Relaxed structures from a DFT study of one Ir atom on free-standing graphene with a single C vacancy, at 6% biaxial tension

They can include metastable forms and reference structures, such as a clean host or a free molecule. Learned potentials proposed many of the starting structures, and made any amorphous part.

A slab (C71Ir, net moment 3 μB), relaxed in r2SCAN+rVV10:
72
Lattice="15.6122 0 0 -7.8061 13.5206 0 0 0 14" pbc="T T F"
C 7.805 -0.001 6.542
C 5.222 1.502 6.549
C 7.805 1.501 6.544
C 10.388 1.502 6.549
C 6.508 2.255 6.546
C 9.101 2.255 6.546
C 3.911 3.773 6.549
C 6.507 3.758 6.547
C 9.103 3.758 6.547
C 11.699 3.773 6.549
C -2.62 4.544 6.544
C 2.617 4.544 6.544
C 5.206 4.511 6.546
C 7.805 4.507 6.547
C 10.404 4.511 6.546
C -0.001 4.554 6.55
C -2.609 6.027 6.542
C -0.001 6.035 6.542
C 2.606 6.027 6.542
C 5.202 6.01 6.545
C 7.805 6.006 6.547
C 10.408 6.01 6.545
C -3.903 6.761 6.542
C -1.303 6.775 6.541
C 1.3 6.775 6.541
C 3.901 6.761 6.542
C 6.502 6.756 6.546
C 9.107 6.756 6.546
C -3.891 8.249 6.542
C 3.889 8.249 6.542
C 6.494 8.247 6.549
C 9.116 8.247 6.549
C -1.298 8.265 6.541
C 1.296 8.265 6.541
C -5.182 8.982 6.544
C -2.591 9.006 6.541
C -0.001 9.014 6.541
C 2.589 9.006 6.541
C 5.179 8.981 6.544
C -2.581 10.503 6.542
C -0.001 10.511 6.541
C 2.579 10.503 6.542
C -3.864 11.244 6.55
C 3.861 11.244 6.55
C -1.29 11.261 6.541
C 1.287 11.261 6.541
C -1.284 12.765 6.541
C 1.281 12.765 6.542
C -2.564 13.517 6.544
C 2.561 13.517 6.544
C 2.632 1.521 6.589
C 12.977 1.521 6.588
C -1.327 2.35 6.598
C 1.325 2.35 6.598
C 3.911 2.259 6.559
C 11.698 2.259 6.558
C -1.323 3.822 6.552
C 1.321 3.822 6.553
C 7.805 9.003 6.559
C -5.158 10.465 6.552
C 5.156 10.465 6.553
C 7.805 10.479 6.589
C -6.436 11.198 6.599
C 6.433 11.198 6.598
C -3.836 12.754 6.552
C 3.834 12.754 6.552
C -5.11 13.495 6.599
C 5.107 13.494 6.598
C -0.001 1.74 6.701
C -6.3 12.651 6.703
C 6.298 12.65 6.702
Ir 15.61 0.001 7.459
